Relaxed surfaces of Ca2AuC8 (R-3m)

Miller indices refer to the conventional cell with roughly a = 5.0 Å, c = 20.5 Å. A slab's termination, or an adsorbate's site, needn't be the most stable one. Unless it was free, the lattice is the bulk crystal's, which may come from another functional.

A (0001) slab (2 Au, 16 C and 4 Ca atoms), relaxed in r2SCAN with the first 10 atoms held:
22
Lattice="4.9377 0 0 -2.4689 4.2762 0 0 0 27.4497" pbc="T T F"
C 0 0 12.535
C 2.469 0.005 12.531
C 0 1.42 12.532
C 2.469 1.425 12.528
C 1.239 2.135 12.531
C 3.699 2.135 12.531
C -1.239 3.566 12.532
C 1.239 3.566 12.532
Ca 0 2.851 14.915
Au 0 0 16.234
Ca 0 0 7.653
Au 2.469 1.425 8.773
Ca 0 2.851 10.151
Ca 2.469 1.425 17.509
C 0 0 19.974
C 1.233 0.712 19.991
C 3.705 0.712 19.991
C -1.233 2.139 19.992
C 1.233 2.139 19.992
C 0 2.851 19.976
C 2.469 2.852 19.991
C 0 4.274 19.992

A (10-17) slab (10 Au, 80 C and 20 Ca atoms), relaxed in r2SCAN with the first 44 atoms held:
110
Lattice="9.8755 0 0 -2.4689 12.4255 0 0 0 27.7623" pbc="T T F"
C 1.23 6.132 11.759
C 3.708 6.132 11.759
C 6.168 6.132 11.759
C 8.646 6.132 11.759
Ca 0 10.412 11.967
Ca 4.938 10.412 11.967
C 0 6.701 12.185
C 2.469 6.707 12.185
C 4.938 6.701 12.185
C 7.407 6.707 12.185
Au 2.469 1.062 12.607
Au 7.407 1.062 12.607
C 0 7.843 13.029
C 2.469 7.849 13.029
C 4.938 7.843 13.029
C 7.407 7.849 13.029
Ca 2.469 4.137 13.247
Ca 7.407 4.137 13.247
C -1.239 8.417 13.455
C 1.239 8.417 13.455
C 3.699 8.417 13.455
C 6.177 8.417 13.455
C -1.239 9.566 14.308
C 1.239 9.566 14.308
C 3.699 9.566 14.308
C 6.177 9.566 14.308
Ca 0 1.421 14.515
Ca 4.938 1.421 14.515
C 0 10.141 14.734
C 2.469 10.134 14.733
C 4.938 10.141 14.734
C 7.407 10.134 14.733
Au 0 4.496 15.155
Au 4.938 4.496 15.155
C 0 11.283 15.578
C 2.469 11.276 15.577
C 4.938 11.283 15.578
C 7.407 11.276 15.577
Ca 0 7.571 15.795
Ca 4.938 7.571 15.795
C -1.23 11.851 16.003
C 1.23 11.851 16.003
C 3.708 11.851 16.003
C 6.168 11.851 16.003
Ca -1.17 11.262 7.719
Ca 3.8 11.207 7.884
C 0.022 0.8 8.158
C 2.492 0.789 8.198
C 4.964 0.776 8.184
C 7.432 0.776 8.225
C 3.725 1.434 8.454
C 6.195 1.45 8.48
C 8.66 1.441 8.452
C 1.257 1.464 8.457
C 1.251 2.742 9.144
C 3.718 2.728 9.135
C 8.654 2.733 9.135
C 6.188 2.738 9.151
Au 0.025 8.977 9.345
C 0.011 3.334 9.524
C 2.485 3.322 9.533
C 4.949 3.333 9.525
C 7.421 3.324 9.534
Ca 2.486 7.309 9.683
Ca 7.441 7.353 9.695
Au 7.405 10.243 10.228
Au 2.44 10.204 10.264
C 0.007 4.477 10.384
C 2.478 4.479 10.375
C 4.945 4.482 10.376
C 7.416 4.481 10.374
Ca -0.038 0.813 10.743
Ca 4.895 0.812 10.761
C 1.237 5.027 10.833
C 3.714 5.034 10.826
C 6.174 5.033 10.826
C 8.652 5.03 10.831
C 1.232 0.525 16.937
C 3.692 0.524 16.936
C 6.17 0.531 16.93
C 8.63 0.528 16.932
Ca 2.511 4.746 17.001
Ca 7.444 4.745 17.019
C -0.009 1.077 17.388
C 2.462 1.076 17.387
C 4.928 1.079 17.387
C 7.4 1.081 17.379
Au 7.408 7.74 17.534
Au 2.498 7.779 17.499
Ca 7.372 10.631 18.067
Ca 2.452 10.674 18.079
C -0.014 2.234 18.228
C 2.458 2.225 18.238
C 4.922 2.235 18.229
C 7.396 2.223 18.238
Au 4.913 9.006 18.417
C 1.218 2.82 18.612
C 3.689 2.829 18.627
C 6.156 2.815 18.618
C 8.628 2.824 18.627
C 1.212 4.108 19.282
C 3.682 4.123 19.309
C 6.149 4.094 19.306
C 8.622 4.116 19.31
C -0.025 4.782 19.537
C 2.442 4.782 19.578
C 4.914 4.769 19.565
C 7.385 4.758 19.605
Ca 1.138 6.776 19.879
Ca 6.108 6.721 20.044

A (11-29) slab (6 Au, 48 C and 12 Ca atoms), relaxed in r2SCAN:
66
Lattice="8.5524 0 0 -1.4254 10.4734 0 0 0 25.6133" pbc="T T F"
Ca -0.613 10.098 7.742
C 5.706 9.131 8.196
C 4.367 9.174 8.31
C -0.715 7.932 8.555
C 6.431 7.923 8.569
C 3.564 8.02 8.676
C 2.148 8.075 8.69
Au 5.374 2.337 8.795
C 5.698 6.891 9.246
C 4.282 6.926 9.274
C -0.009 6.959 9.264
C 1.452 7.011 9.291
Ca 2.728 3.274 9.528
Ca 2.646 10.297 9.498
C 3.568 5.973 10.045
C -0.705 5.988 10.059
C 2.135 6.008 10.054
C 6.419 5.966 10.053
Au 1.377 0.756 10.471
C 4.29 5.105 10.936
C 5.705 5.119 10.944
C 0 5.131 10.951
C 1.416 5.139 10.957
Ca 7.045 8.569 11.024
Ca 7.147 1.702 11.13
C 2.139 4.312 11.884
C 3.563 4.294 11.872
C 6.42 4.301 11.872
C 7.838 4.309 11.872
Au 4.245 9.683 12.095
Ca 2.926 6.972 12.514
C 0.008 3.497 12.813
C 1.421 3.495 12.808
C 4.281 3.485 12.805
C 5.693 3.482 12.8
Ca 2.775 0.008 13.1
Au 0.032 7.77 13.518
C 2.139 2.685 13.741
C 3.562 2.668 13.729
C 6.416 2.671 13.742
C 7.834 2.679 13.741
Ca 7.107 5.277 14.484
Ca 5.784 8.884 14.589
C 4.286 1.84 14.657
C 5.701 1.848 14.662
C -0.003 1.86 14.669
C 1.412 1.874 14.677
Au 4.325 6.223 15.143
C 2.134 1.006 15.568
C 3.566 0.972 15.559
C 6.406 0.991 15.554
C 7.835 1.014 15.561
Ca 2.974 3.706 16.085
Ca 1.63 7.156 16.115
C 5.711 0.021 16.349
C 1.42 0.054 16.339
C 2.825 10.442 16.322
C 0.003 0.089 16.367
Au 0.328 4.642 16.819
C 0.712 9.433 16.937
C 2.128 9.378 16.923
C 6.398 9.529 17.045
C 4.991 9.521 17.058
C -0.091 8.279 17.303
C 7.122 8.322 17.418
Ca 4.889 7.355 17.871

A (01-15) slab (4 Au, 32 C and 8 Ca atoms), relaxed in r2SCAN with the first 15 atoms held:
44
Lattice="4.9377 0 0 2.4689 10.2776 0 0 0 27.2317" pbc="T T F"
C 3.699 9.19 11.616
C 6.177 9.19 11.616
C 3.699 8.198 12.647
C 6.177 8.198 12.647
C 2.469 7.703 13.156
C 4.938 7.702 13.162
Ca 2.469 4.011 13.56
Au 4.938 2.072 13.672
Ca 2.469 0.134 13.784
C 2.469 6.721 14.182
C 4.938 6.719 14.188
C 3.708 6.225 14.697
C 6.168 6.225 14.697
C 3.708 5.232 15.728
C 6.168 5.232 15.728
Au 4.938 6.765 7.678
Ca 2.469 4.916 7.784
C 4.938 2.682 8.318
C 2.469 2.661 8.357
C 1.229 2.037 8.677
C 3.709 2.037 8.677
C 1.232 0.873 9.549
C 3.705 0.873 9.549
C 2.469 0.371 10.043
C 4.938 0.361 10.045
Ca 4.938 6.876 10.551
Ca 4.938 3.112 10.754
Au 2.469 5.036 10.795
C 2.469 9.664 11.088
C 4.938 9.665 11.079
C 4.938 4.752 16.247
C 2.469 4.756 16.263
Ca 4.938 0.998 16.626
Au 4.938 9.333 16.596
Ca 2.469 7.536 16.723
C 2.469 3.766 17.294
C 4.938 3.775 17.286
C 1.23 3.269 17.788
C 3.708 3.269 17.788
C 1.226 2.141 18.707
C 3.712 2.141 18.707
C 4.938 1.511 19.104
C 2.469 1.561 19.067
Ca 4.938 9.635 19.511

A (10-17) slab (5 Au, 40 C and 10 Ca atoms), relaxed in r2SCAN with the first 22 atoms held:
55
Lattice="4.9377 0 0 -2.4689 12.4255 0 0 0 27.3405" pbc="T T F"
C 1.23 6.132 11.759
C 3.708 6.132 11.759
Ca 0 10.412 11.967
C 0 6.701 12.185
C 2.469 6.707 12.185
Au 2.469 1.062 12.607
C 0 7.843 13.029
C 2.469 7.849 13.029
Ca 2.469 4.137 13.247
C -1.239 8.417 13.455
C 1.239 8.417 13.455
C -1.239 9.566 14.308
C 1.239 9.566 14.308
Ca 0 1.421 14.515
C 0 10.141 14.734
C 2.469 10.134 14.733
Au 0 4.496 15.155
C 0 11.283 15.578
C 2.469 11.276 15.577
Ca 0 7.571 15.795
C -1.23 11.851 16.003
C 1.23 11.851 16.003
Ca 0 10.901 8.116
C 0 0.73 8.279
C 2.469 0.77 8.295
Au 0 7.921 8.274
C 1.23 1.425 8.514
C 3.708 1.425 8.514
C 1.231 2.737 9.148
C 3.706 2.737 9.148
C 0 3.337 9.533
C 2.469 3.325 9.533
Ca 2.469 7.437 9.708
Au 2.469 10.363 10.013
C 0 4.477 10.391
C 2.469 4.481 10.376
Ca 0 0.841 10.802
C 1.231 5.031 10.833
C 3.707 5.031 10.833
C 1.238 0.519 16.942
C 3.7 0.519 16.942
Ca 2.469 4.673 16.915
C 0 1.07 17.4
C 2.469 1.071 17.387
Au 2.469 7.542 17.696
Ca 2.469 10.388 17.942
C 0 2.236 18.231
C 2.469 2.223 18.236
C 1.237 2.833 18.608
C 3.7 2.833 18.608
C 1.237 4.162 19.208
C 3.701 4.162 19.208
C 0 4.831 19.401
C 2.469 4.864 19.427
Ca 0 7.139 19.554

A (01-15) slab (4 Au, 32 C and 8 Ca atoms), relaxed in r2SCAN:
44
Lattice="4.9377 0 0 2.4689 10.2776 0 0 0 26.3136" pbc="T T F"
Ca 2.469 4.994 7.718
C 1.235 3.015 8.098
C 3.702 3.015 8.098
C 2.469 2.377 8.436
C 4.938 2.399 8.415
Au 4.938 6.911 8.452
Ca 2.469 8.619 8.662
C 2.469 1.164 9.225
C 4.938 1.158 9.193
C 1.239 0.611 9.659
C 3.699 0.611 9.659
C 3.709 9.844 10.661
C 6.167 9.844 10.661
Ca 4.938 5.688 11.247
C 4.938 9.344 11.154
C 2.469 9.351 11.171
Ca 4.938 1.84 11.77
Au 2.469 3.725 11.783
C 2.469 8.321 12.158
C 4.938 8.338 12.172
C 3.7 7.828 12.656
C 6.175 7.828 12.656
C 3.7 6.797 13.658
C 6.175 6.797 13.658
C 4.938 6.286 14.141
C 2.469 6.304 14.156
Au 4.938 0.622 14.53
Ca 2.469 2.507 14.543
C 2.469 5.273 15.143
Ca 4.938 8.937 15.066
C 4.938 5.281 15.16
C 1.229 4.78 15.653
C 3.709 4.78 15.653
C 1.23 3.736 16.655
C 3.708 3.736 16.655
C 2.469 3.189 17.12
C 4.938 3.183 17.088
Ca 2.469 6.005 17.651
C 2.469 1.948 17.899
C 4.938 1.97 17.878
Au 4.938 7.714 17.861
C 1.234 1.332 18.216
C 3.704 1.332 18.216
Ca 2.469 9.63 18.595
